Relaxed point defects in K2ZnSnTe4 (I-42m)

Each is one defect in a periodic cell, named by the atoms that it adds and removes. Nearby atoms may have rearranged, and its site needn't be the most stable one. Unless it was free, the lattice is the bulk crystal's, which may come from another functional.

Zn in place of one K atom (K11Sn6Te24Zn7, charge +1), loosely relaxed in r2SCAN+rVV10:
48
Lattice="-8.5682 8.5682 0 8.5682 8.5682 0 4.2841 4.2841 -10.6457" pbc="T T T"
Sn 8.581 8.627 -10.638
K 8.5 12.807 -10.634
K 4.241 17.1 -10.644
Zn 3.431 6.379 -10.107
Te 5.717 5.806 -9.09
Te 5.778 14.374 -8.968
Te -1.479 10.094 -8.864
Te 2.822 11.412 -8.892
Te 1.357 7.126 -8.81
Te 7.121 10.085 -8.804
Te 11.335 11.357 -8.808
Te 1.459 15.691 -8.8
K 4.318 8.658 -7.326
Sn 4.314 4.324 -7.066
Zn 8.569 8.62 -7.099
K 0.057 12.927 -7.084
Sn 4.304 12.918 -7.109
K 4.337 17.101 -7.097
Zn -0.168 8.819 -6.952
K 8.498 12.885 -6.982
Te 1.539 10.127 -5.448
Te 1.546 18.68 -5.418
Te 2.814 5.769 -5.275
Te -1.421 7.157 -5.301
Te 7.105 7.161 -5.305
Te -2.754 11.429 -5.29
Te 5.748 11.425 -5.263
Te 2.821 14.391 -5.274
K -4.214 8.648 -3.574
K 4.217 8.555 -3.627
K 0.034 12.862 -3.553
Zn 4.256 12.886 -3.567
Sn 0.176 17.138 -3.597
Zn 4.28 4.281 -3.539
Sn 0.128 8.642 -3.524
K 0.025 4.291 -3.224
Te -2.799 5.821 -1.907
Te 5.78 5.787 -1.868
Te 6.995 9.943 -1.828
Te -1.428 10.093 -1.759
Te -5.733 11.377 -1.772
Te 2.809 11.398 -1.792
Te 1.48 7.099 -1.686
Te 1.553 15.61 -1.736
Sn -4.265 4.386 -0.088
Zn -0.054 16.738 -0.056
K -4.158 8.605 -0.038
Zn -0.008 8.573 -0.001

Zn in place of one Sn atom (K12Sn5Te24Zn7, charge -2), relaxed in r2SCAN+rVV10:
48
Lattice="-8.5682 8.5682 0 8.5682 8.5682 0 4.2841 4.2841 -10.6457" pbc="T T T"
K 4.327 8.467 -10.631
Sn 0.032 8.593 -10.637
Zn 4.252 12.825 -10.604
K 8.68 12.77 -10.634
K -0.099 12.891 -10.634
K 4.207 17.242 -10.635
Zn -4.309 12.825 -10.5
Te -2.833 14.297 -8.891
Te 5.771 14.341 -8.949
Te 1.475 7.096 -8.806
Te -1.474 10.038 -8.82
Te 7.089 10.024 -8.842
Te 2.795 11.361 -8.819
Te 11.373 11.373 -8.809
Te 1.459 15.656 -8.832
K 4.325 8.433 -7.098
Zn -0.035 8.54 -7.096
Zn 8.526 8.53 -7.103
Zn -4.267 12.863 -7.11
K -0.129 12.884 -7.099
Sn 4.321 12.879 -7.071
K 8.646 12.86 -7.102
K 4.293 17.207 -7.107
Te 1.481 18.613 -5.465
Te 2.821 5.751 -5.382
Te 1.48 10.052 -5.438
Te -2.815 11.383 -5.377
Te -1.478 7.087 -5.309
Te 7.093 7.096 -5.291
Te 2.809 14.331 -5.25
Te 5.764 11.38 -5.231
Zn 4.262 4.26 -3.729
K 0.103 4.316 -3.575
K 4.21 8.505 -3.569
K -4.247 8.672 -3.579
K -0.06 12.767 -3.574
Sn 0.036 8.597 -3.537
Zn 4.246 12.829 -3.526
Sn 0.051 17.179 -3.543
Te -2.809 14.319 -1.951
Te 2.835 2.834 -1.858
Te -2.799 5.767 -1.88
Te 2.792 11.361 -1.76
Te 1.455 7.107 -1.655
Te -1.457 10.023 -1.663
Te 7.102 10.038 -1.728
Te 1.467 15.663 -1.719
Sn -4.248 12.88 -0.053

Zn in place of one Sn atom (K12Sn5Te24Zn7, charge -1, atomic moments summing to 0.6 μB), loosely relaxed in r2SCAN+rVV10:
48
Lattice="-8.5682 8.5682 0 8.5682 8.5682 0 4.2841 4.2841 -10.6457" pbc="T T T"
K 4.294 8.524 -10.634
Sn 0.036 8.592 -10.634
K -0.069 12.846 -10.64
Zn 4.252 12.826 -10.601
K 8.657 12.82 -10.637
K 4.251 17.19 -10.644
Te 5.658 5.671 -8.917
Te 5.772 14.334 -8.94
Te 1.476 7.093 -8.805
Te -1.486 10.026 -8.823
Te 7.117 10.029 -8.834
Te 2.79 11.367 -8.822
Te 1.443 15.658 -8.83
Te 2.93 20.024 -8.832
Zn -0.038 8.535 -7.092
K 4.294 8.492 -7.093
K -0.115 12.857 -7.098
Sn 4.316 12.875 -7.069
K 8.638 12.872 -7.091
Zn -0.038 17.095 -7.093
K 4.303 17.149 -7.102
Zn 4.354 4.393 -6.984
Te 1.497 18.609 -5.46
Te 1.46 10.064 -5.432
Te -2.85 11.372 -5.354
Te 2.829 5.772 -5.342
Te -1.474 7.08 -5.305
Te 7.075 7.086 -5.313
Te 5.768 11.38 -5.24
Te 2.803 14.321 -5.25
Zn -4.336 12.795 -3.688
K 0.086 4.323 -3.568
K 4.21 8.539 -3.562
K -4.238 8.638 -3.57
K -0.06 12.762 -3.571
Sn 0.043 17.17 -3.582
Sn 0.034 8.595 -3.53
Zn 4.254 12.826 -3.525
Te -2.796 5.762 -1.874
Te -2.808 14.323 -1.926
Te 2.812 2.816 -1.83
Te 7.106 10.048 -1.767
Te 2.802 11.363 -1.755
Te 1.472 15.649 -1.764
Te 1.461 7.111 -1.657
Te -1.464 10.023 -1.668
Sn -4.257 12.873 -0.055
Zn -0.033 17.091 -0.024

Sn in place of one K atom (K11Sn7Te24Zn6, charge +1), relaxed in r2SCAN+rVV10:
48
Lattice="-8.5682 8.5682 0 8.5682 8.5682 0 4.2841 4.2841 -10.6457" pbc="T T T"
Sn 4.755 8.134 -10.638
Sn 0.141 17.175 -10.644
Te -2.783 14.319 -8.987
Te 5.755 14.327 -9.006
Te 6.993 9.94 -8.913
Te 2.85 11.314 -8.89
Te 11.335 11.385 -8.884
Te 1.526 7.101 -8.843
Te -1.442 10.038 -8.839
Te 1.465 15.644 -8.778
Sn 4.203 4.347 -7.078
Zn 0.006 8.547 -7.11
Zn 8.476 8.499 -7.087
K 4.251 8.58 -7.082
K 0.003 12.82 -7.081
Sn 4.3 12.872 -7.124
K 8.479 12.895 -7.132
K 4.317 17.131 -7.122
Te 10.006 10.08 -5.516
Te -1.499 7.101 -5.366
Te 1.478 10.038 -5.408
Te 2.731 5.814 -5.259
Te -2.885 11.433 -5.26
Te 5.738 11.384 -5.281
Te 2.784 14.33 -5.314
Te 7.043 7.118 -5.247
K -0.054 4.311 -3.569
Zn 4.238 4.393 -3.583
K -4.319 8.561 -3.589
Sn 0.016 8.554 -3.56
Sn 8.628 8.657 -3.559
Zn 4.249 12.854 -3.567
K 4.244 8.649 -3.532
K 0.051 12.819 -3.548
Te -2.779 5.777 -1.934
Te 5.787 5.807 -1.908
Te -1.47 10.041 -1.752
Te 2.824 11.395 -1.76
Te 2.798 2.818 -1.723
Te 1.44 7.045 -1.7
Te 7.197 10.147 -1.654
Te 1.482 15.687 -1.733
Sn -4.189 4.337 -0.029
K -4.179 8.495 -0.009
Zn -0.047 8.522 -0.001
K 4.282 8.584 -0.018
K 0.023 12.861 -0.007
Zn -0.023 17.051 -0.01

Sn in place of one Zn atom (K12Sn7Te24Zn5, charge +2), relaxed in r2SCAN+rVV10:
48
Lattice="-8.5682 8.5682 0 8.5682 8.5682 0 4.2841 4.2841 -10.6457" pbc="T T T"
K 4.254 17.052 -10.639
Sn 0.037 17.164 -10.63
Te 5.76 14.324 -8.986
Te -2.768 14.366 -8.971
Te 1.482 7.076 -8.854
Te -1.482 10.05 -8.866
Te 7.085 10.035 -8.811
Te 2.818 11.38 -8.835
Te 1.468 15.659 -8.793
Te 2.771 19.905 -8.747
Zn -0.038 8.532 -7.103
Zn 8.527 8.541 -7.126
K 4.259 8.603 -7.09
K 0.042 12.823 -7.082
Sn 4.33 12.89 -7.079
K 8.472 12.928 -7.085
K 4.371 17.041 -7.088
Sn -4.216 12.903 -6.97
Te 1.474 10.042 -5.463
Te 1.523 18.656 -5.502
Te -1.478 7.088 -5.328
Te 7.06 7.065 -5.341
Te 2.808 5.773 -5.232
Te -2.794 11.371 -5.209
Te 5.759 11.364 -5.236
Te 2.803 14.333 -5.25
Sn 0.057 17.167 -3.71
K 0.05 4.323 -3.568
K -4.245 8.608 -3.562
Sn 0.034 8.6 -3.568
K 4.2 8.579 -3.56
K 0.011 12.765 -3.555
Zn 4.263 4.273 -3.504
Zn 4.235 12.812 -3.547
Te -2.804 5.754 -1.912
Te 7.077 10.068 -1.83
Te 2.789 11.367 -1.761
Te -2.783 14.351 -1.847
Te 1.502 15.634 -1.799
Te 1.469 7.099 -1.737
Te -1.47 10.04 -1.743
Te -5.77 11.358 -1.739
Sn -4.245 4.311 -0.024
K -0.026 4.413 -0.009
K -4.145 8.533 -0.005
Zn -0.038 8.534 -0.001
K 4.204 8.537 0
Sn 8.511 8.522 -0.003

Sn in place of one Zn atom (K12Sn7Te24Zn5, charge +1, atomic moments summing to 0.6 μB), relaxed in r2SCAN+rVV10:
48
Lattice="-8.5682 8.5682 0 8.5682 8.5682 0 4.2841 4.2841 -10.6457" pbc="T T T"
Sn 0.036 8.595 -10.644
Zn 4.241 12.815 -10.639
K 8.542 12.838 -10.637
K 4.269 17.106 -10.632
Te 5.759 14.323 -8.993
Te 5.777 5.778 -8.947
Te 2.804 11.369 -8.851
Te 1.474 7.084 -8.811
Te -1.476 10.04 -8.818
Te 7.072 10.037 -8.843
Te 1.466 15.647 -8.824
Te 11.251 11.25 -8.591
Zn -0.034 8.534 -7.087
Zn 8.528 8.544 -7.14
K 4.285 8.591 -7.09
K 0.029 12.843 -7.083
Sn 4.318 12.88 -7.089
K 8.46 12.934 -7.076
K 4.373 17.026 -7.078
Sn -4.234 12.882 -6.997
Te 1.551 18.685 -5.601
Te 7.086 7.09 -5.37
Te 1.485 10.044 -5.443
Te -1.473 7.09 -5.293
Te 2.815 14.337 -5.254
Te 2.82 5.78 -5.238
Te -2.781 11.382 -5.214
Te 5.762 11.377 -5.244
Sn 0.087 17.212 -3.697
K 0.064 4.308 -3.57
K -4.257 8.62 -3.572
K 4.236 8.573 -3.563
K 0.014 12.803 -3.56
Zn 4.268 4.277 -3.514
Sn 0.048 8.605 -3.543
Zn 4.24 12.816 -3.548
Te -2.811 5.758 -1.896
Te 7.022 10.136 -1.883
Te -2.773 14.357 -1.852
Te 1.563 15.587 -1.862
Te -5.761 11.367 -1.763
Te 2.8 11.37 -1.755
Te 1.475 7.096 -1.71
Te -1.465 10.045 -1.725
K -0.034 4.35 -0.007
Sn 8.44 8.448 -0.034
K -4.208 8.528 -0.007
Sn -4.247 12.882 -0.001

One K vacancy (K31Sn16Te64Zn16, charge -1), relaxed in r2SCAN+rVV10:
127
Lattice="-17.1364 0 0 0 -17.1364 0 -8.5682 -8.5682 14.1943" pbc="T T T"
Sn -12.862 -12.853 0.005
K -8.561 -12.861 0.004
Sn -4.269 -12.859 0.002
Zn -8.582 -8.558 0.005
Zn -0.008 -8.556 0.004
K -12.844 -8.548 0.002
Zn -8.58 -0.02 0.003
K -4.297 -0.009 0.003
Zn -0.013 -0.029 0.002
Te -15.648 -15.692 1.676
Te -7.102 -15.68 1.727
Te -10.035 -10.037 1.742
Te -1.491 -10.027 1.689
Te -15.663 -7.074 1.736
Te -7.095 -7.088 1.733
Te -10.041 -1.494 1.74
Te -1.477 -1.503 1.745
Te -2.845 -14.37 1.819
Te -11.368 -14.318 1.833
Te -5.766 -11.381 1.818
Te -14.287 -11.331 1.811
Te -11.373 -5.755 1.833
Te -2.812 -5.754 1.832
Te -14.316 -2.805 1.825
Te -5.766 -2.812 1.827
K -17.128 -12.854 3.142
Sn -17.101 -17.147 3.524
K -12.853 -17.135 3.546
Zn -4.302 -12.888 3.524
Zn -12.846 -12.808 3.529
Sn -17.171 -8.566 3.523
K -4.282 -8.576 3.547
Sn -8.574 -17.146 3.563
K -4.285 -17.15 3.554
K -8.569 -12.844 3.553
K -12.843 -8.566 3.553
Sn -8.565 -8.563 3.567
K -17.138 -4.282 3.558
Zn -12.858 -4.279 3.556
K -8.566 -4.281 3.593
Zn -4.298 -4.295 3.556
Te -14.329 -14.31 5.233
Te -19.938 -11.396 5.223
Te -11.373 -19.953 5.288
Te -19.962 -19.946 5.28
Te -18.602 -15.662 5.327
Te -5.77 -14.337 5.287
Te -11.363 -11.365 5.285
Te -15.67 -10.042 5.331
Te -14.323 -5.761 5.284
Te -5.768 -5.756 5.295
Te -15.655 -18.618 5.381
Te -7.105 -18.617 5.398
Te -10.05 -15.661 5.384
Te -7.091 -10.033 5.396
Te -18.617 -7.086 5.373
Te -10.031 -7.08 5.396
K -17.127 -12.861 6.978
Sn -21.431 -21.417 7.121
Zn -17.158 -17.131 7.071
K -12.855 -17.132 7.094
Zn -8.594 -17.143 7.121
K -4.286 -17.128 7.098
Sn -12.863 -12.86 7.079
K -8.562 -12.861 7.098
Sn -4.275 -12.845 7.077
Zn -17.13 -8.58 7.071
K -12.858 -8.561 7.099
Zn -8.561 -8.557 7.132
K -4.288 -8.555 7.102
K -17.132 -4.293 7.095
Sn -12.846 -4.298 7.118
K -8.565 -21.423 7.22
Te -18.615 -18.61 8.811
Te -7.087 -15.657 8.812
Te -15.677 -15.65 8.797
Te -18.603 -10.05 8.809
Te -10.054 -10.047 8.824
Te -15.664 -7.102 8.807
Te -14.335 -19.935 8.914
Te -10.026 -18.615 8.871
Te -19.943 -14.333 8.9
Te -11.385 -14.327 8.915
Te -14.338 -11.375 8.903
Te -5.752 -11.377 8.913
Te -7.103 -7.096 8.87
Te -19.933 -5.769 8.917
Te -5.762 -19.966 8.969
Te -11.374 -5.741 8.968
K -17.142 -21.413 10.646
K -21.413 -17.149 10.649
Sn -17.141 -17.132 10.633
K -12.857 -17.132 10.643
Zn -21.422 -12.87 10.628
Zn -12.874 -12.853 10.628
K -8.574 -12.85 10.636
K -17.135 -12.844 10.602
K -21.412 -8.585 10.64
Sn -17.135 -8.578 10.639
Zn -21.406 -21.46 10.674
Zn -12.877 -21.395 10.672
Sn -8.527 -17.135 10.673
K -12.849 -8.571 10.651
Sn -8.609 -8.575 10.677
K -8.561 -21.42 11.055
Te -22.85 -22.938 12.388
Te -14.341 -22.895 12.388
Te -19.931 -19.952 12.377
Te -11.42 -19.911 12.375
Te -22.889 -14.33 12.364
Te -14.335 -14.331 12.366
Te -19.944 -11.386 12.355
Te -11.392 -11.388 12.354
Te -10.065 -24.254 12.516
Te -18.606 -24.239 12.47
Te -24.214 -18.589 12.519
Te -15.67 -18.593 12.472
Te -18.61 -15.649 12.461
Te -10.039 -15.643 12.454
Te -24.235 -10.071 12.461
Te -15.658 -10.052 12.47
K -12.859 -17.116 14.191
K -25.7 -12.863 14.191
Sn -21.418 -12.858 14.19
K -17.134 -12.86 14.192
Sn -12.859 -12.857 14.192
K -21.409 -8.574 14.19
